Relaxed structures: Pm-3m ZrIr3(111) on P63/mmc Ru(0001)

1 cell of ZrIr3(111) on 4 of Ru(0001), with [01-1] along [11-20]; the film is strained by −3.2% and −3.2% in the plane and +1.5% along its normal. The learned potential PET-MAD placed the film on the substrate, for up to three pairs of terminations. DFT then relaxed up to 6 Å on each side of the interface, with the rest of the substrate held and the rest of the film rigid, and the same atoms of each slab alone.

The interface (18 Ir, 24 Ru and 6 Zr atoms), relaxed in r2SCAN+rVV10:
48
Lattice="5.3983 0 0 -2.6992 4.6751 0 0 0 38.4" pbc="T T F"
Ru 0.001 1.557 7.048
Ru 2.7 1.557 7.048
Ru -1.349 3.895 7.048
Ru 1.35 3.895 7.048
Ru 1.35 0.779 9.1
Ru 4.049 0.779 9.1
Ru 0 3.117 9.1
Ru 2.699 3.117 9.1
Ru -0.001 1.557 11.251
Ru 2.699 1.557 11.251
Ru -1.35 3.895 11.251
Ru 1.349 3.895 11.251
Ru 1.341 0.782 13.39
Ru 4.038 0.779 13.376
Ru -0.007 3.123 13.376
Ru 2.684 3.123 13.373
Ru 0.018 1.546 15.495
Ru 2.677 1.552 15.494
Ru -1.357 3.915 15.494
Ru 1.351 3.893 15.533
Ru 4.038 0.794 17.572
Ru -0.021 3.115 17.572
Ru 2.701 3.113 17.581
Ru 1.339 0.783 17.692
Ir -0.015 1.564 19.806
Ir 2.698 1.561 19.805
Ir -1.355 3.891 19.805
Zr 1.346 3.895 19.957
Zr 1.344 0.78 22.192
Ir 4.044 0.788 22.172
Ir -0.012 3.113 22.172
Ir 2.702 3.112 22.176
Ir 1.35 2.335 24.484
Zr 4.049 2.335 24.502
Ir 0 4.672 24.482
Ir 2.699 4.672 24.484
Ir 0.004 1.552 26.801
Ir 2.703 1.553 26.801
Ir -1.347 3.892 26.801
Zr 1.353 3.891 26.801
Zr 1.351 0.774 29.11
Ir 4.051 0.777 29.098
Ir 0.003 3.112 29.099
Ir 2.704 3.111 29.099
Zr -1.345 2.335 31.377
Ir 1.356 2.328 31.358
Ir -2.689 4.672 31.358
Ir 0.002 4.673 31.357

The strained slab of Pm-3m ZrIr3(111) alone (18 Ir and 6 Zr atoms), relaxed in r2SCAN+rVV10:
24
Lattice="5.3983 0 0 -2.6992 4.6751 0 0 0 25.6" pbc="T T F"
Zr 1.34 3.894 6.93
Ir 2.662 1.545 7.088
Ir -0.008 1.555 7.095
Ir -1.364 3.923 7.088
Ir 4.036 0.762 9.312
Ir 0.002 3.124 9.312
Ir 2.675 3.123 9.313
Zr 1.336 0.779 9.355
Ir 1.341 2.338 11.634
Zr 4.04 2.335 11.635
Ir -0.006 4.671 11.635
Ir 2.688 4.67 11.634
Ir -0.003 1.552 13.948
Ir 2.696 1.552 13.948
Ir -1.354 3.891 13.948
Zr 1.346 3.89 13.948
Ir 4.044 0.777 16.245
Ir -0.004 3.111 16.245
Ir 2.697 3.111 16.245
Zr 1.344 0.773 16.257
Ir 1.349 2.327 18.504
Zr 4.047 2.334 18.523
Ir -2.696 4.671 18.505
Ir -0.005 4.672 18.503
